Relaxed structures from a DFT study of these cases:
- Cu in place of one Zr atom 1.1 Å below the Si-terminated ZrSi2(021) surface; axes c < a < b
- Cu in place of one Zr atom 4.3 Å below the Si-terminated ZrSi2(021) surface; axes c < a < b
- Cu in place of one Zr atom 4.6 Å below the Si-terminated ZrSi2(021) surface; axes c < a < b

They can include metastable forms, forms that only their symmetry keeps from distorting, and reference structures, such as a clean host or a free molecule. Many lattices were held, and may come from another functional. Learned potentials proposed many of the starting structures, and made any amorphous part.

A slab (1 Cu, 32 Si and 15 Zr atoms), relaxed in rev-vdW-DF2 with the first 16 atoms held:
48
Lattice="8.4584 0 0 -1.6152 7.2137 0 0 0 25.7" pbc="T T F"
Si 7.926 1.775 5.5
Si 7.119 5.381 5.5
Si 4.59 1.028 5.852
Si 3.782 4.634 5.852
Zr 1.922 0.43 6.544
Zr 1.115 4.037 6.544
Zr 6.049 3.248 6.8
Zr 5.241 6.855 6.8
Si 3.381 2.651 7.493
Si 2.574 6.258 7.493
Si 0.045 1.904 7.844
Si -0.763 5.511 7.844
Si 6.331 1.417 8.789
Si 5.524 5.024 8.789
Si 2.995 0.67 9.141
Si 2.187 4.277 9.141
Zr 0.328 0.069 9.841
Zr -0.487 3.683 9.842
Zr 4.462 2.893 10.147
Zr 3.648 6.498 10.153
Si 1.796 2.298 10.78
Si 0.992 5.905 10.791
Si 6.895 1.544 11.132
Si 6.083 5.152 11.135
Si 4.749 1.057 12.13
Si 3.942 4.679 12.146
Si 1.411 0.301 12.436
Si 0.594 3.939 12.442
Zr 6.379 3.322 13.134
Zr 5.587 6.94 13.117
Zr 2.868 2.533 13.387
Zr 2.05 6.142 13.472
Si 0.197 1.943 13.99
Si -0.595 5.548 14.097
Si 5.352 1.187 14.484
Si 4.577 4.834 14.505
Si 3.137 0.782 15.445
Si 2.408 4.249 15.446
Si 7.398 3.588 15.779
Si 6.578 7.113 15.764
Cu 0.983 2.114 16.279
Zr 4.776 2.951 16.395
Zr 3.962 6.595 16.45
Zr 0.502 5.774 16.709
Si 7.115 1.571 17.25
Si 6.329 5.219 17.324
Si 2.961 1.148 17.756
Si 2.38 3.826 17.75

A slab (1 Cu, 32 Si and 15 Zr atoms), relaxed in rev-vdW-DF2 with the first 16 atoms held:
48
Lattice="8.4584 0 0 -1.6152 7.2137 0 0 0 25.7" pbc="T T F"
Si 7.926 1.775 5.5
Si 7.119 5.381 5.5
Si 4.59 1.028 5.852
Si 3.782 4.634 5.852
Zr 1.922 0.43 6.544
Zr 1.115 4.037 6.544
Zr 6.049 3.248 6.8
Zr 5.241 6.855 6.8
Si 3.381 2.651 7.493
Si 2.574 6.258 7.493
Si 0.045 1.904 7.844
Si -0.763 5.511 7.844
Si 6.331 1.417 8.789
Si 5.524 5.024 8.789
Si 2.995 0.67 9.141
Si 2.187 4.277 9.141
Zr 0.327 0.082 9.834
Zr -0.477 3.67 9.859
Zr 4.468 2.897 10.121
Zr 3.645 6.507 10.168
Si 0.983 5.904 10.788
Si 1.822 2.303 10.872
Si 6.847 1.521 11.131
Si 6.034 5.148 11.127
Si 4.643 1.165 12.185
Si 3.867 4.547 12.155
Si 1.309 0.171 12.397
Si 0.622 3.901 12.464
Zr 6.408 3.321 13.088
Zr 5.533 6.913 13.123
Zr 2.046 6.151 13.4
Cu 2.418 1.897 13.552
Si 0.099 1.895 14.124
Si -0.643 5.526 14.079
Si 5.411 1.235 14.506
Si 4.547 4.756 14.46
Si 2.385 4.182 15.252
Si 3.257 0.707 15.424
Si 7.426 3.526 15.806
Si 6.626 7.116 15.81
Zr 3.91 6.517 16.413
Zr 4.715 2.936 16.488
Zr 1.279 2.126 16.645
Zr 0.499 5.737 16.615
Si 7.117 1.548 17.295
Si 6.319 5.156 17.3
Si 2.609 4.358 17.638
Si 3.437 0.703 17.75

A slab (1 Cu, 32 Si and 15 Zr atoms), relaxed in rev-vdW-DF2 with the first 16 atoms held:
48
Lattice="8.4584 0 0 -1.6152 7.2137 0 0 0 25.7" pbc="T T F"
Si 7.926 1.775 5.5
Si 7.119 5.381 5.5
Si 4.59 1.028 5.852
Si 3.782 4.634 5.852
Zr 1.922 0.43 6.544
Zr 1.115 4.037 6.544
Zr 6.049 3.248 6.8
Zr 5.241 6.855 6.8
Si 3.381 2.651 7.493
Si 2.574 6.258 7.493
Si 0.045 1.904 7.844
Si -0.763 5.511 7.844
Si 6.331 1.417 8.789
Si 5.524 5.024 8.789
Si 2.995 0.67 9.141
Si 2.187 4.277 9.141
Zr 0.334 0.091 9.852
Zr -0.478 3.666 9.86
Zr 4.466 2.898 10.114
Zr 3.649 6.497 10.159
Si 0.981 5.905 10.8
Si 1.83 2.309 10.876
Si 6.832 1.516 11.133
Si 6.042 5.155 11.127
Si 4.615 1.153 12.146
Si 3.873 4.544 12.156
Si 1.353 0.294 12.456
Si 0.561 3.918 12.461
Zr 6.36 3.324 13.086
Zr 5.529 6.915 13.123
Zr 2.04 6.146 13.392
Cu 2.159 2.354 13.75
Si -0.656 5.542 14.071
Si -0.047 1.876 14.192
Si 5.304 1.223 14.453
Si 4.545 4.777 14.469
Si 3.138 0.757 15.336
Si 2.371 4.26 15.322
Si 7.37 3.568 15.812
Si 6.573 7.131 15.833
Zr 3.856 6.547 16.4
Zr 4.671 2.943 16.47
Zr 0.448 5.773 16.615
Zr 1.221 2.166 16.671
Si 7.051 1.58 17.299
Si 6.26 5.185 17.325
Si 3.382 0.737 17.684
Si 2.573 4.383 17.679

A slab (1 Cu, 32 Si and 15 Zr atoms), relaxed in rev-vdW-DF2 with the first 16 atoms held:
48
Lattice="8.4584 0 0 -1.6152 7.2137 0 0 0 25.7" pbc="T T F"
Si 7.926 1.775 5.5
Si 7.119 5.381 5.5
Si 4.59 1.028 5.852
Si 3.782 4.634 5.852
Zr 1.922 0.43 6.544
Zr 1.115 4.037 6.544
Zr 6.049 3.248 6.8
Zr 5.241 6.855 6.8
Si 3.381 2.651 7.493
Si 2.574 6.258 7.493
Si 0.045 1.904 7.844
Si -0.763 5.511 7.844
Si 6.331 1.417 8.789
Si 5.524 5.024 8.789
Si 2.995 0.67 9.141
Si 2.187 4.277 9.141
Zr 0.288 0.063 9.838
Zr -0.483 3.678 9.815
Zr 4.464 2.889 10.111
Zr 3.644 6.501 10.141
Si 1.789 2.29 10.768
Si 0.973 5.911 10.762
Si 6.882 1.643 11.187
Si 6.112 5.051 11.183
Si 4.778 1.111 12.14
Si 3.973 4.642 12.118
Si 1.369 0.307 12.441
Si 0.468 3.908 12.465
Zr 5.547 6.92 13.094
Zr 2.814 2.536 13.389
Zr 2.052 6.139 13.365
Cu 6.698 3.457 14.034
Si 0.196 1.919 14.081
Si -0.584 5.608 14.1
Si 5.444 1.321 14.442
Si 4.616 4.753 14.435
Si 3.264 0.744 15.365
Si 2.418 4.332 15.369
Si 6.624 7.173 15.779
Si 7.439 3.561 16.273
Zr 3.922 6.573 16.397
Zr 4.714 2.965 16.454
Zr 1.32 2.173 16.66
Zr 0.496 5.817 16.676
Si 7.142 1.461 17.408
Si 6.271 5.332 17.404
Si 3.469 0.779 17.707
Si 2.65 4.396 17.7
